Relaxed surfaces of K2WSe4 (Pnma)

Miller indices refer to the conventional cell with roughly a = 9.8 Å, b = 7.2 Å, c = 12.7 Å. A slab's termination, or an adsorbate's site, needn't be the most stable one. Unless it was free, the lattice is the bulk crystal's, which may come from another functional.

A (001) slab (8 K, 16 Se and 4 W atoms), relaxed in r2SCAN+rVV10:
28
Lattice="7.1169 0 0 0 9.6851 0 0 0 25.698" pbc="T T F"
K 1.779 5.434 7.848
Se 0.077 8.269 8.012
Se 3.481 8.269 8.012
Se 1.779 2.2 8.195
Se 5.338 4.929 8.362
K 5.338 1.429 8.498
W 5.338 7.209 8.879
W 1.779 2.464 10.503
Se 1.779 4.708 11.144
Se 5.338 7.544 11.177
K 1.779 8.162 11.169
Se 3.62 1.406 11.409
Se 7.055 1.406 11.409
K 5.338 4.364 11.708
K 5.338 9.207 13.99
Se 3.62 6.249 14.288
Se 7.055 6.249 14.288
Se 5.338 2.701 14.521
K 1.779 3.32 14.529
Se 1.779 9.55 14.554
W 1.779 7.306 15.195
W 5.338 2.367 16.819
K 5.338 6.272 17.2
Se 5.338 0.086 17.336
Se 1.779 7.043 17.503
Se 0.077 3.427 17.686
Se 3.481 3.427 17.686
K 1.779 0.592 17.85

A (010) slab (16 K, 32 Se and 8 W atoms), relaxed in r2SCAN+rVV10 with the first 24 atoms held:
56
Lattice="9.6851 0 0 0 12.5146 0 0 0 29.9378" pbc="T T F"
Se 6.987 1.478 13.19
K 0.498 1.94 13.19
K 5.34 4.317 13.19
Se 2.144 4.78 13.19
W 2.429 7.079 13.19
Se 4.689 7.67 13.19
K 8.142 7.718 13.19
K 3.3 11.054 13.19
Se 9.531 11.102 13.19
W 7.271 11.693 13.19
Se 3.465 1.706 14.897
Se 8.307 4.551 14.897
Se 1.378 7.964 15.041
Se 6.22 10.808 15.041
W 2.414 0.822 16.748
Se 0.154 1.413 16.748
K 6.385 1.461 16.748
K 1.543 4.796 16.748
Se 4.996 4.844 16.748
W 7.256 5.435 16.748
Se 7.541 7.735 16.748
K 4.345 8.198 16.748
K 9.187 10.574 16.748
Se 2.699 11.037 16.748
Se 3.229 1.961 7.853
Se 8.071 4.296 7.853
Se 7.63 7.72 9.437
Se 2.788 11.052 9.437
W 2.366 0.814 9.635
W 7.208 5.444 9.635
K 6.301 1.773 9.747
K 1.459 4.484 9.747
Se 0.081 1.249 9.837
Se 4.923 5.008 9.837
K 4.479 8.299 9.914
K 9.321 10.472 9.914
Se 1.418 7.899 11.271
Se 6.261 10.873 11.271
Se 3.448 1.612 11.533
Se 8.291 4.645 11.533
Se 1.394 7.869 18.404
Se 6.237 10.903 18.404
Se 3.424 1.642 18.667
Se 8.267 4.615 18.667
K 0.364 2.042 20.024
K 5.206 4.215 20.024
Se 4.762 7.507 20.101
Se 9.604 11.265 20.101
K 8.227 8.03 20.191
K 3.384 10.742 20.191
W 2.477 7.071 20.303
W 7.32 11.701 20.303
Se 6.897 1.463 20.5
Se 2.055 4.795 20.5
Se 1.614 8.219 22.085
Se 6.456 10.553 22.085

A (210) slab (24 K, 48 Se and 12 W atoms), relaxed in r2SCAN+rVV10 with the first 32 atoms held:
84
Lattice="12.5146 0 0 0 17.2164 0 0 0 29.3776" pbc="T T F"
K 1.94 1.191 12.098
K 4.317 9.799 12.098
K 10.574 4.693 13.276
K 8.198 13.301 13.276
Se 4.78 0.265 13.459
Se 1.478 8.873 13.459
Se 4.551 6.718 13.59
Se 1.706 15.327 13.59
W 7.079 0.105 13.694
W 11.693 8.713 13.694
Se 1.413 4.327 13.815
Se 4.844 12.935 13.815
Se 7.964 2.227 13.866
Se 10.808 10.835 13.866
K 7.718 8.223 14.414
K 11.054 16.831 14.414
K 4.796 3.545 14.964
K 1.461 12.153 14.964
Se 1.706 0.933 15.511
Se 4.551 9.541 15.511
Se 11.102 7.441 15.563
Se 7.67 16.05 15.563
W 0.822 3.055 15.683
W 5.435 11.663 15.683
Se 7.964 5.05 15.787
Se 10.808 13.658 15.787
Se 11.037 2.895 15.919
Se 7.735 11.503 15.919
K 1.94 7.075 16.101
K 4.317 15.683 16.101
K 8.198 1.969 17.28
K 10.574 10.577 17.28
Se 10.255 1.805 8.005
Se 8.517 10.414 8.005
Se 1.259 2.703 9.18
Se 4.998 11.312 9.18
K 8.197 7.571 9.487
K 10.575 16.179 9.487
W 11.525 2.772 9.677
W 7.246 11.38 9.677
Se 10.844 4.98 9.88
Se 4.832 7.105 9.871
Se 7.927 13.588 9.88
Se 1.426 15.713 9.871
K 7.829 2.545 10.565
K 10.943 11.153 10.565
K 1.612 5.755 10.781
K 4.645 14.363 10.781
Se 4.514 3.633 11.415
Se 1.743 12.241 11.415
Se 11.114 1.642 11.692
W 5.402 5.756 11.675
Se 7.658 10.25 11.692
W 0.856 14.364 11.675
Se 10.803 7.812 11.763
Se 7.969 16.42 11.763
Se 7.709 5.603 11.926
Se 11.063 14.212 11.926
Se 4.806 6.165 17.452
Se 1.451 14.773 17.452
Se 1.711 3.956 17.614
Se 4.546 12.565 17.614
Se 4.857 1.518 17.686
W 7.113 6.012 17.703
Se 1.401 10.126 17.686
W 11.659 14.62 17.703
Se 8 8.135 17.962
Se 10.771 16.743 17.962
K 10.903 6.013 18.596
K 7.869 14.621 18.596
K 1.572 0.615 18.812
K 4.686 9.223 18.812
Se 7.683 4.663 19.507
Se 1.67 6.788 19.497
Se 11.089 13.272 19.507
Se 4.587 15.396 19.497
W 5.268 0.388 19.7
W 0.989 8.996 19.7
K 4.318 4.197 19.89
K 1.94 12.805 19.89
Se 7.517 0.456 20.197
Se 11.255 9.065 20.197
Se 3.998 1.354 21.373
Se 2.259 9.963 21.373

A (111) slab (16 K, 32 Se and 8 W atoms), relaxed in r2SCAN+rVV10 with the first 18 atoms held:
56
Lattice="12.0188 0 0 4.2143 13.7661 0 0 0 26.0313" pbc="T T F"
K 7.464 4.399 11.172
Se 11.345 8.158 11.174
Se 10.866 4.453 11.616
K 2.297 4.577 11.934
Se 3.175 8.07 11.914
Se 6.939 7.608 12.218
K 11.366 1.044 12.789
K 5.82 11.027 12.88
Se 2.75 0.672 13.038
Se 9.269 10.705 12.994
K 6.199 0.35 13.152
K 12.671 10.333 13.243
Se 5.08 3.769 13.813
Se 8.844 3.307 14.117
K 9.722 6.8 14.097
Se 13.172 6.924 14.415
Se 12.693 3.219 14.858
K 4.555 6.978 14.859
Se 13.869 13.31 7.709
K 4.871 12.499 8.433
K 10.419 2.848 8.518
Se 9.188 6.145 8.7
Se 12.965 5.722 8.775
Se 5.362 9.286 9.125
K 13.815 9.105 9.154
Se 4.842 5.611 9.671
Se 1.167 1.734 9.777
K 8.63 9.295 9.868
W 13.279 13.008 9.935
W 11.091 6.143 10.044
Se 7.604 12.37 9.964
Se 11.385 11.722 10.067
Se 4.917 2.022 10.318
W 3.055 0.762 10.744
W 5.118 7.624 10.737
Se 8.662 1.304 10.926
Se 14.99 11.902 11.09
Se 13.262 13.241 14.941
Se 3.357 10.073 15.106
W 6.9 3.753 15.295
W 8.963 10.615 15.287
Se 7.102 9.355 15.714
W 12.947 5.234 15.987
Se 4.848 13.421 15.964
W 14.973 12.135 16.096
Se 8.629 12.773 16.067
K 3.389 2.082 16.163
Se 10.852 9.643 16.254
Se 7.177 5.766 16.36
Se 6.656 2.091 16.906
K 10.223 2.272 16.877
Se 2.83 5.232 17.331
Se 11.072 5.655 17.256
K 13.618 8.528 17.514
K 11.362 12.644 17.598
Se 14.383 11.833 18.322
